Relaxed structures from a DFT study of InMe3 adsorbed on bare C54-TiSi2(001)

They can include metastable forms and reference structures, such as a clean host or a free molecule. Learned potentials proposed many of the starting structures, and made any amorphous part.

A slab (64 Si and 32 Ti atoms), relaxed in vdW-DF2 with the first 48 atoms held:
96
Lattice="12.8861 0 0 -1.8106 12.8293 0 0 0 27.729" pbc="T T F"
Si 5.096 0.261 5.135
Ti 2.303 0.802 5.135
Si 12.396 1.342 5.135
Si 9.702 1.865 5.135
Ti 6.909 2.405 5.135
Si 4.116 2.946 5.135
Si 1.421 3.468 5.135
Ti 11.515 4.009 5.135
Si 8.722 4.55 5.135
Si 6.028 5.072 5.135
Ti 3.235 5.613 5.135
Si 0.442 6.154 5.135
Si 10.634 6.676 5.135
Ti 7.841 7.217 5.135
Si 5.048 7.757 5.135
Si 2.354 8.28 5.135
Ti -0.44 8.82 5.135
Si 9.654 9.361 5.135
Si 6.959 9.883 5.135
Ti 4.166 10.424 5.135
Si 1.373 10.964 5.135
Si -1.321 11.486 5.135
Ti 8.773 12.027 5.135
Si 5.979 12.568 5.135
Ti 0 0 7.319
Si 10.093 0.541 7.319
Si 7.399 1.063 7.319
Ti 4.606 1.604 7.319
Si 1.813 2.144 7.319
Si 12.005 2.666 7.319
Ti 9.212 3.207 7.319
Si 6.419 3.749 7.319
Si 3.725 4.27 7.319
Ti 0.931 4.811 7.319
Si 11.025 5.352 7.319
Si 8.331 5.873 7.319
Ti 5.538 6.415 7.319
Si 2.745 6.956 7.319
Si 0.05 7.478 7.319
Ti 10.144 8.019 7.319
Si 7.35 8.559 7.319
Si 4.656 9.081 7.319
Ti 1.864 9.622 7.319
Si -0.929 10.163 7.319
Si 9.262 10.685 7.319
Ti 6.469 11.226 7.319
Si 3.677 11.766 7.319
Si 0.982 12.288 7.319
Si 3.638 0.598 9.478
Ti 11.045 1.602 9.516
Si 8.197 2.207 9.507
Si 5.577 2.622 9.528
Ti 2.76 3.201 9.545
Si 0.032 3.78 9.535
Si 10.148 4.235 9.47
Si 4.581 5.386 9.527
Si 1.861 5.862 9.454
Ti -0.904 6.416 9.511
Si 9.174 7.022 9.513
Si 6.569 7.419 9.49
Ti 3.725 8.025 9.517
Si 11.097 9.062 9.468
Si 5.665 10.122 9.494
Si 2.728 10.711 9.465
Si 10.244 11.741 9.477
Si 7.28 12.329 9.495
Si 0.898 1.023 9.561
Ti 7.388 4.811 9.568
Si 1.008 8.56 9.562
Ti 8.328 9.64 9.615
Ti 0.051 11.201 9.581
Ti 4.619 12.818 9.608
Si 4.122 10.241 11.406
Si 8.795 12.147 11.378
Ti 9.782 5.629 11.53
Ti 8.617 0.881 11.634
Si 10.729 3.113 11.644
Ti 5.009 4.003 11.613
Ti 1.385 7.042 11.62
Si 11.693 8.02 11.604
Ti 6.151 8.742 11.607
Ti 10.724 10.407 11.634
Ti 2.232 12.037 11.598
Si 3.118 1.611 11.717
Ti 0.498 2.435 11.657
Si 8.256 3.445 11.74
Si -0.381 5.005 11.667
Si 6.546 6.199 11.733
Si 4.098 6.613 11.684
Si -0.695 12.68 11.734
Si 5.64 1.468 11.804
Si 9.194 8.128 11.828
Si 0.914 9.639 11.778
Si 2.524 3.861 12.193
Si 4.796 12.303 12.533
Si 8.188 10.104 12.573
